Relaxed structures from a DFT study of amorphous NiSi; melt-quenched

They can include metastable forms, forms that only their symmetry keeps from distorting, and reference structures, such as a clean host or a free molecule. Many lattices were held, and may come from another functional. Learned potentials proposed many of the starting structures, and made any amorphous part.

A cell of the glass (70 Ni and 70 Si atoms), relaxed in PBEsol with its volume free:
140
Lattice="11.8608 0 0 0 11.8608 0 0 0 11.8608" pbc="T T T"
Si 11.193 5.666 0.056
Ni 8.431 10.276 0.059
Ni 7.155 0.652 0.197
Ni 1.894 11.311 0.349
Ni 8.842 6.313 0.54
Si 3.212 1.264 0.557
Ni 8.983 2.462 0.59
Si 5.002 8.641 0.837
Si 2.379 6.981 1.044
Ni 2.779 9.144 0.953
Si 0.493 9.512 1.01
Ni 4.692 11.049 0.959
Si 7.935 4.361 1.125
Ni 0.962 1.647 1.154
Ni 11.286 3.668 1.152
Ni 5.55 4.569 1.234
Ni 10.949 7.636 1.162
Ni 5.202 1.995 1.472
Si 9.849 9.561 1.726
Ni 11.316 11.391 1.657
Ni 8.952 0.037 1.855
Ni 0.72 5.727 1.912
Si 6.842 10.984 1.86
Si 1.67 3.68 1.955
Si 10.599 1.706 2.132
Si 7.343 7.969 2.131
Si 7.407 1.832 2.228
Ni 3.253 5.287 2.174
Si 10.314 5.579 2.531
Si 3.387 10.22 2.716
Ni 2.843 1.805 2.793
Ni 9.185 3.465 2.816
Ni 7.51 5.759 2.76
Ni 1.18 8.111 2.768
Si 5.278 6.131 2.912
Si 1.031 0.292 2.97
Si 4.646 0.411 2.984
Si 4.435 3.472 2.99
Ni 3.728 7.839 2.966
Ni 5.699 9.381 2.984
Ni 9.416 7.622 3.191
Ni 8.189 9.853 3.353
Ni 0.53 2.486 3.554
Si 10.075 11.242 3.768
Ni 8.602 1.127 4.021
Si 1.584 6.177 4.049
Ni 6.048 2.149 4.089
Ni 0.316 10.274 4.146
Ni 2.439 3.919 4.161
Ni 6.423 11.587 4.216
Si 7.585 3.878 4.296
Ni 2.645 11.629 4.339
Si 11.371 8.044 4.461
Si 10.418 2.431 4.565
Si 2.245 9.001 4.576
Ni 3.715 5.912 4.827
Si 8.326 6.316 4.797
Ni 9.904 4.684 4.898
Si 5.005 7.781 4.9
Ni 4.325 10.016 4.95
Ni 6.169 5.546 4.976
Si 0.376 4.196 5.198
Si 6.643 9.578 5.194
Ni 0.337 0.703 5.333
Si 2.315 1.932 5.272
Si 8.911 8.616 5.278
Si 4.536 0.672 5.425
Si 4.559 3.834 5.411
Ni 8.56 10.894 5.651
Ni 0.102 6.351 5.925
Si 7.361 1.123 5.964
Si 10.876 10.512 5.982
Ni 6.948 7.554 6.172
Si 1.6 10.946 6.241
Ni 9.781 1.07 6.266
Ni 6.694 3.333 6.295
Si 8.985 3.217 6.555
Si 2.366 6.527 6.562
Ni 1.224 8.574 6.617
Ni 5.76 11.128 6.657
Ni 10.57 8.256 6.792
Si 3.448 9.111 6.832
Si 11.685 2.168 7.017
Ni 3.906 2.299 6.959
Si 9.88 5.66 6.961
Ni 4.635 7.09 7.083
Si 6.399 5.551 7.233
Ni 0.001 4.369 7.432
Ni 1.796 1.08 7.636
Ni 3.797 4.837 7.558
Si 6.081 8.949 7.748
Si 8.488 7.554 7.767
Si 7.673 11.008 7.781
Si 2.017 3.499 7.862
Ni 6.259 1.469 8.003
Ni 9.969 10.911 7.973
Si 3.993 0.153 8.077
Si 0.106 6.681 8.275
Ni 2.171 10.453 8.348
Si 11.796 9.358 8.362
Si 7.303 3.654 8.548
Si 9.698 1.31 8.567
Ni 9.656 3.899 8.647
Si 0.162 11.796 8.776
Si 4.846 3.194 8.863
Ni 4.112 8.838 8.949
Si 3.573 6.465 9.101
Ni 5.722 10.904 9.079
Ni 10.065 8.034 9.273
Ni 1.693 8.072 9.287
Ni 0.069 2.131 9.367
Ni 5.725 5.319 9.365
Ni 7.64 9.121 9.461
Si 2.587 1.829 9.724
Ni 8.194 11.614 9.813
Ni 11.846 4.703 9.908
Si 9.725 5.875 9.927
Si 5.767 7.624 9.943
Ni 8.178 2.132 10.049
Ni 2.605 4.255 10.027
Si 5.906 1.077 10.179
Si 10.044 10.237 10.192
Ni 0.552 10.233 10.433
Ni 3.825 0.043 10.508
Ni 8.086 4.474 10.62
Si 1.565 6.219 10.627
Si 2.864 9.834 10.625
Si 10.274 3.161 10.766
Si 11.752 8.111 10.873
Ni 4.346 2.704 11.018
Ni 3.56 7.631 11.056
Si 0.05 0.515 11.216
Si 6.263 10.395 11.177
Si 1.025 3.107 11.283
Si 9.232 8.242 11.386
Si 9.548 0.481 11.531
Si 6.571 5.929 11.515
Si 6.546 2.93 11.637
Si 3.96 5.255 11.654
Ni 7.004 8.165 11.759

A cell of the glass (70 Ni and 70 Si atoms), relaxed in PBEsol with its volume free:
140
Lattice="11.8596 0 0 0 11.8596 0 0 0 11.8596" pbc="T T T"
Si 1.081 8.274 0.164
Ni 0.386 10.499 0.327
Ni 5.736 4.53 0.398
Si 5.343 6.94 0.419
Ni 0.48 1.226 0.58
Ni 1.911 3.486 0.565
Si 6.614 9.633 0.66
Si 8.658 6.594 0.82
Si 10.043 10.635 0.828
Si 2.275 11.454 0.829
Si 5.894 0.167 1.316
Ni 9.932 1.059 1.284
Si 11.561 3.314 1.276
Si 8.166 3.238 1.378
Si 2.61 5.578 1.387
Ni 8.601 8.773 1.429
Ni 9.907 4.865 1.523
Ni 11.157 8.578 1.533
Si 4.377 9.422 1.567
Ni 8.059 11.21 1.902
Ni 2.074 9.334 2.024
Si 2.329 1.713 2.065
Ni 3.769 3.77 2.053
Si 5.659 2.574 2.163
Si 11.658 6.356 2.264
Ni 3.869 7.312 2.262
Ni 3.85 11.484 2.436
Ni 7.576 5.262 2.484
Si 5.288 5.497 2.456
Si 0.094 10.457 2.718
Si 8.471 1.3 2.95
Si 11.562 1.365 2.934
Ni 6.461 9.571 2.907
Ni 1.421 4.687 3.045
Si 7.722 7.525 3.162
Si 9.771 9.208 3.292
Ni 11.104 3.695 3.44
Ni 6.197 0.583 3.486
Si 2.035 6.887 3.5
Ni 3.971 1.854 3.618
Si 9.579 5.556 3.59
Ni 7.232 2.994 3.696
Ni 9.977 11.55 3.71
Ni 0.328 8.378 3.882
Si 4.935 8.335 3.98
Ni 1.449 2.257 4.147
Si 2.306 10.334 4.079
Si 3.213 3.893 4.417
Si 7.764 10.941 4.38
Ni 4.437 5.963 4.539
Ni 11.611 6.024 4.608
Ni 0.446 11.687 4.634
Si 9.246 3.371 4.737
Si 6.483 4.925 4.678
Si 4.364 11.678 4.768
Ni 9.537 7.509 4.888
Ni 7.384 8.804 5.077
Ni 8.542 1.146 5.238
Si 5.583 2.239 5.174
Ni 11.002 1.973 5.25
Si 0.547 4.01 5.302
Ni 10.589 9.742 5.37
Ni 2.118 5.803 5.527
Si 1.924 8.134 5.654
Ni 3.8 9.445 5.656
Si 7.617 6.641 5.84
Ni 6.391 0.227 5.93
Ni 3.414 2.042 6.016
Si 9.728 5.432 6.024
Ni 7.395 3.179 6.104
Ni 2.489 11.554 6.122
Si 10.251 0.025 6.157
Si 11.405 7.665 6.184
Si 1.096 1.524 6.292
Si 5.012 7.536 6.286
Si 5.903 10.011 6.363
Si 0.55 10.484 6.599
Si 4.005 5.278 6.727
Si 8.999 8.926 6.762
Ni 2.001 3.877 7.127
Ni 11.726 5.326 7.125
Si 9.842 2.507 7.15
Ni 6.89 8.153 7.383
Si 7.856 0.878 7.485
Ni 3.08 7.312 7.534
Si 4.014 0.395 7.617
Ni 5.679 1.957 7.569
Si 6.162 4.277 7.587
Si 2.724 9.942 7.679
Ni 0.854 8.571 7.778
Ni 10.547 10.343 7.835
Si 3.864 3.134 8.073
Ni 4.794 9.116 8.222
Ni 6.083 11.33 8.348
Ni 1.837 1.624 8.4
Si 9.518 4.924 8.351
Ni 7.899 2.981 8.456
Si 0.296 3.345 8.524
Si 1.781 5.677 8.509
Si 7.77 6.498 8.463
Ni 5.462 6.158 8.572
Ni 9.842 0.737 8.68
Si 0.158 0.107 8.847
Si 10.926 7.468 8.785
Ni 8.901 8.599 9.017
Si 8.44 10.918 9.073
Ni 10.089 3.034 9.44
Si 6.669 9.263 9.526
Ni 11.416 5.403 9.586
Si 3.944 7.443 9.648
Si 6.509 1.44 9.65
Ni 4.05 1.483 9.651
Ni 5.579 3.585 9.799
Ni 2.747 9.267 9.778
Ni 2.586 3.827 9.852
Ni 1.176 7.357 9.949
Si 0.555 9.665 9.893
Si 4.221 10.954 9.933
Ni 9.126 6.419 10.298
Ni 10.53 10.735 10.325
Ni 1.975 11.532 10.338
Si 6.821 5.684 10.546
Si 4.189 5.293 10.588
Si 7.874 3.471 10.671
Si 2.026 1.799 10.82
Ni 0.181 3.232 10.823
Si 10.546 1.275 10.891
Ni 6.272 11.378 10.907
Si 1.349 5.39 11.146
Ni 4.957 8.983 11.084
Si 10.069 4.485 11.228
Si 9.914 8.475 11.243
Ni 8.338 10.101 11.156
Ni 7.278 7.795 11.311
Si 8.245 0.573 11.648
Si 4.122 2.88 11.723
Ni 3.064 7.182 11.708
Ni 4.13 0.493 11.822
Ni 6.393 2.074 11.857
Ni 11.166 6.61 11.853

A cell of the glass (70 Ni and 70 Si atoms), relaxed in PBEsol with its volume free:
140
Lattice="11.8314 0 0 0 11.8314 0 0 0 11.8314" pbc="T T T"
Ni 7.192 11.766 0.079
Ni 0.52 10.684 0.249
Si 2.131 8.941 0.287
Ni 3.039 11.174 0.291
Si 3.964 1.477 0.404
Si 7.657 2.121 0.436
Si 7.03 4.639 0.706
Ni 9.313 5.32 0.701
Si 4.135 4.756 0.771
Si 5.461 7.182 0.792
Si 9.954 3.119 0.884
Si 5.23 10.937 1.079
Si 1.069 3.047 1.222
Si 11.499 5.881 1.183
Ni 6.607 9.113 1.286
Ni 1.951 5.225 1.385
Si 10.811 0.058 1.743
Ni 7.582 6.725 1.808
Ni 1.351 0.607 1.897
Si 8.847 8.847 1.902
Ni 3.456 2.992 2.013
Si 8.029 11.147 2.075
Ni 6.462 0.969 2.211
Si 3.599 6.685 2.301
Si 11.197 8.032 2.339
Ni 4.266 8.909 2.285
Ni 3.987 0.404 2.504
Ni 11.258 2.225 2.538
Ni 1.814 8.183 2.468
Si 2.43 10.468 2.482
Ni 5.642 4.411 2.579
Si 7.471 2.974 2.696
Ni 0.181 10.16 2.679
Si 9.338 5.435 2.908
Si 6.198 7.932 3.234
Si 1.099 6.101 3.259
Si 5.093 2.285 3.514
Ni 1.614 3.757 3.507
Ni 9.704 10.735 3.539
Si 11.263 4.248 3.671
Ni 9.27 7.609 3.731
Si 2.573 1.692 3.785
Si 3.649 4.577 3.812
Ni 7.519 9.648 3.765
Si 6.941 5.655 3.923
Si 5.939 11.35 3.857
Si 0.538 0.364 3.973
Si 9.892 1.104 4.073
Ni 9.23 3.237 4.109
Ni 4.742 6.48 4.4
Si 3.166 8.622 4.354
Si 11.093 9.258 4.646
Si 3.555 11.311 4.731
Ni 5.243 9.354 4.796
Ni 1.498 10.212 4.757
Ni 6.85 1.498 4.853
Ni 1.038 7.693 4.884
Ni 5.496 3.983 5.049
Si 10.879 6.612 4.979
Ni 11.799 2.48 5.056
Ni 8.832 5.52 5.169
Si 8.267 11.434 5.294
Ni 0.904 5.213 5.424
Ni 7.058 7.491 5.399
Ni 4.187 1.931 5.736
Ni 8.971 9.277 5.701
Ni 11.018 11.646 5.678
Si 2.144 3.253 5.786
Si 7.581 3.569 5.777
Si 2.919 6.489 5.773
Ni 1.897 0.808 5.881
Ni 5.399 11.418 6.141
Si 10.153 3.74 6.164
Ni 8.95 1.63 6.372
Si 5.988 5.733 6.542
Ni 2.487 8.715 6.566
Ni 4.773 7.721 6.747
Si 8.911 7.243 6.816
Ni 11.108 8.107 6.803
Si 6.619 9.345 6.757
Si 0.663 9.987 6.815
Si 6.727 1.101 7.125
Si 11.26 1.679 7.096
Si 4.555 3.825 7.146
Ni 10.546 5.674 7.129
Si 4.143 9.929 7.376
Si 10.076 10.097 7.398
Si 3.715 0.515 7.538
Ni 0.391 3.704 7.458
Ni 2.55 4.991 7.458
Ni 8.094 5.052 7.45
Si 0.788 6.435 7.464
Ni 7.967 11.005 7.615
Ni 2.73 2.531 7.856
Ni 6.967 7.354 7.989
Ni 11.584 11.587 8.114
Si 3.036 7.223 8.259
Ni 2.135 10.784 8.327
Si 7.538 3.091 8.368
Ni 9.926 3.268 8.436
Ni 4.742 5.759 8.547
Ni 5.284 2.148 8.562
Si 9.584 0.778 8.716
Ni 1.13 8.344 8.66
Ni 5.576 11.438 8.745
Si 1.272 1.165 8.895
Ni 5.258 8.953 9.045
Ni 9.072 6.594 9.245
Si 10.754 8.235 9.216
Si 8.09 8.994 9.175
Si 11.067 5.167 9.295
Ni 7.466 1.047 9.374
Si 1.777 3.944 9.367
Si 6.986 5.531 9.394
Ni 9.901 10.37 9.636
Ni 3.323 0.933 9.912
Si 4.448 3.749 9.893
Si 0.479 10.224 9.903
Si 3.69 10.482 9.944
Ni 11.36 0.604 10.398
Si 11.409 2.88 10.431
Si 4.269 7.332 10.355
Ni 6.763 3.357 10.526
Si 8.935 4.422 10.475
Ni 9.303 2.115 10.644
Ni 3.02 5.479 10.569
Ni 6.706 7.776 10.641
Si 6.358 10.195 10.599
Si 5.647 1.191 10.689
Si 1.356 7.14 10.665
Ni 5.486 5.51 10.997
Ni 10.87 6.777 11.022
Ni 0.644 4.8 11.123
Ni 2.662 3.171 11.398
Si 1.505 0.986 11.451
Si 8.685 7.263 11.526
Ni 4.453 9.143 11.607
Ni 8.483 9.63 11.556
Si 9.493 11.746 11.579
Si 10.725 9.044 11.813
